Relaxed structures: Cu(001) on HfSiO4(101) (zircon structure)

The metal film is strained to fit the substrate, and the learned potential PET-MAD placed it. DFT then relaxed the substrate's upper half and the film's two nearest planes, with the rest of the film rigid.

The substrate's slab alone (8 Hf, 32 O and 8 Si atoms), relaxed in r2SCAN+rVV10:
48
Lattice="5.5184 0 0 2.2955 10.5557 0 0 0 25.784" pbc="T T F"
O 4.933 0.012 5.5
O 1.772 3.197 5.501
O 3.321 5.29 5.5
O 5.679 8.475 5.501
Hf 0.787 1.461 5.626
Hf 4.694 6.739 5.626
O 4.683 2.662 5.895
O 3.071 7.94 5.895
Si 2.073 4.594 6.246
Si 5.98 9.872 6.246
O 2.343 0.309 6.289
O 6.25 5.587 6.289
Si 4.738 2.62 7.476
Si 3.127 7.898 7.476
O 0.556 1.631 7.64
O 4.463 6.909 7.64
O 2.191 4.507 7.919
O 6.098 9.785 7.919
O 3.47 2.039 8.279
O 4.924 4.003 8.279
O 1.858 7.317 8.279
O 3.313 9.281 8.279
Hf 2.064 0.515 8.593
Hf 5.971 5.793 8.593
Hf 3.125 3.814 9.654
Hf 7.032 9.092 9.654
O 0.3 0.299 9.977
O 1.755 2.265 9.977
O 4.207 5.577 9.977
O 5.662 7.543 9.977
O 1.421 5.075 10.364
O 5.328 10.353 10.364
O 4.656 2.681 10.62
O 3.045 7.959 10.62
Si 0.476 1.691 10.771
Si 4.382 6.969 10.771
O 2.875 3.998 11.986
Si 1.54 4.987 12.047
O 6.782 9.276 11.986
Si 5.446 10.265 12.047
O 0.538 1.644 12.353
O 4.445 6.921 12.353
Hf 4.435 2.844 12.629
Hf 2.824 8.122 12.629
O 3.449 1.109 12.783
O 5.806 4.293 12.782
O 1.838 6.387 12.783
O 4.194 9.571 12.782

The strained film alone (36 Cu atoms), relaxed in r2SCAN+rVV10:
36
Lattice="5.5184 0 0 2.2955 10.5557 0 0 0 25.784" pbc="T T F"
Cu 2.1 0.434 15.118
Cu 5.421 1.607 15.118
Cu 3.224 2.78 15.118
Cu 1.026 3.953 15.118
Cu 4.347 5.126 15.118
Cu 2.149 6.298 15.118
Cu 5.47 7.471 15.118
Cu 3.273 8.644 15.118
Cu 6.594 9.817 15.118
Cu 3.76 1.022 16.834
Cu 1.563 2.195 16.834
Cu 4.884 3.368 16.834
Cu 2.686 4.541 16.834
Cu 6.007 5.714 16.834
Cu 3.809 6.886 16.834
Cu 7.13 8.059 16.834
Cu 4.933 9.232 16.834
Cu 2.735 10.405 16.834
Cu 2.099 0.438 18.633
Cu 5.42 1.611 18.633
Cu 3.223 2.783 18.633
Cu 1.025 3.956 18.633
Cu 4.346 5.129 18.633
Cu 2.148 6.302 18.633
Cu 5.469 7.475 18.633
Cu 3.272 8.648 18.633
Cu 6.592 9.821 18.633
Cu 3.76 1.024 20.413
Cu 1.562 2.197 20.413
Cu 4.883 3.37 20.413
Cu 2.685 4.543 20.413
Cu 6.006 5.715 20.413
Cu 3.809 6.888 20.413
Cu 7.13 8.061 20.413
Cu 4.932 9.234 20.413
Cu 2.734 10.407 20.413
